Relaxed surfaces of SrRu3O9 (P21/m)

Miller indices refer to the conventional cell with roughly a = 5.5 Å, b = 7.5 Å, c = 8.0 Å, beta = 93.9°. A slab's termination, or an adsorbate's site, needn't be the most stable one. Unless it was free, the lattice is the bulk crystal's, which may come from another functional.

A (021) slab with H2O added as an adsorbate (H2O73Ru24Sr8), relaxed in RPBE with the first 78 atoms held:
107
Lattice="5.54 0 0 1.0773 17.7992 0 0 0 28.9734" pbc="T T F"
O 2.36 5.177 5.824
O 3.376 15.066 5.893
O 5.614 3.434 6.589
O 4.715 6.382 6.849
Ru 3.275 5.463 7.237
O 4.543 12.723 7.245
Ru 3.278 14.052 7.258
O 2.861 9.215 7.426
O 1.491 13.656 7.639
O 4.336 17.741 7.593
Sr 0.561 8.203 7.787
O 3.614 3.959 8.115
O 1.524 1.944 8.231
Ru 5.547 2.977 8.239
Sr 6.068 16.069 8.324
O 5.107 10.438 8.447
Ru 6.034 12.118 8.438
O 2.342 6.421 8.458
O 3.86 14.916 8.795
O 2.123 11.341 8.857
Ru 2.726 0.721 9.115
O 4.486 1.746 9.107
Ru 3.3 9.841 9.07
O 0.499 4.177 9.472
O 2.347 17.265 9.515
O 4.24 8.171 9.59
O 1.846 8.714 9.89
O 5.445 12.805 9.995
O 4.75 17.122 10.167
Ru 2.806 7.04 10.493
O 1.582 14.95 10.48
O 3.996 5.615 10.728
Ru 3.262 15.832 10.653
O 2.369 1.674 10.824
O 3.724 10.596 10.905
O 1.118 6.385 11.036
Sr 5.477 0.712 11.362
Ru 5.525 4.793 11.52
O 4.468 14.714 11.47
Sr 5.596 8.804 11.683
Ru 6.065 13.693 11.678
O 4.492 3.121 11.767
O 2.078 12.634 11.779
O 1.554 3.915 12.075
O 3.278 7.816 12.142
O 2.767 16.766 12.228
Ru 2.75 2.535 12.479
Ru 3.312 11.423 12.522
O 4.975 12.364 12.674
O 1.838 10.104 12.93
O 3.678 0.849 13.094
O 5.024 5.459 13.196
O 1.038 14.615 13.27
O 1.306 1.426 13.373
O 4.223 9.97 13.535
O 1.086 7.71 13.792
Ru 2.749 8.651 13.943
Ru 3.311 17.539 13.988
O 3.294 3.307 14.238
O 2.784 12.258 14.324
O 4.507 16.159 14.392
O 3.983 7.439 14.687
O 1.57 16.952 14.7
Ru 5.537 6.381 14.787
Sr 6.006 11.27 14.782
Ru 6.076 15.28 14.946
O 1.593 5.36 14.996
Sr 5.047 1.562 15.104
O 4.944 13.689 15.43
O 2.614 0.601 15.643
O 2.337 9.477 15.561
O 2.066 14.458 15.738
Ru 2.799 4.242 15.813
O 4.479 5.124 15.986
Ru 3.256 13.033 15.972
O 1.31 2.952 16.299
O 0.616 7.269 16.471
O 4.216 11.359 16.575
O 3.717 2.809 16.926
O 1.818 11.911 16.873
O 5.581 15.877 16.999
Ru 2.274 1.555 17.342
O 0.469 0.6 17.382
Ru 2.749 10.238 17.391
O 3.921 8.73 17.601
O 2.203 5.161 17.695
Ru 5.552 7.97 18.016
O 0.93 9.66 17.988
O 3.714 13.658 18.006
O 3.448 0.3 18.207
Ru 6.074 17.1 18.206
Sr 5.53 3.926 18.253
O 2.442 16.122 18.291
Sr 5.494 11.89 18.675
O 4.553 6.43 18.85
O 1.837 2.333 18.917
O 3.193 10.857 19.035
Ru 2.758 6.066 19.206
O 1.532 7.429 19.192
Ru 2.779 14.638 19.212
O 1.349 13.712 19.619
O 6.056 16.753 19.893
H 3.441 2.488 20.059
O 4.383 2.69 20.262
H 4.747 1.866 20.623
O 2.555 5.142 20.62
O 3.71 14.969 20.606
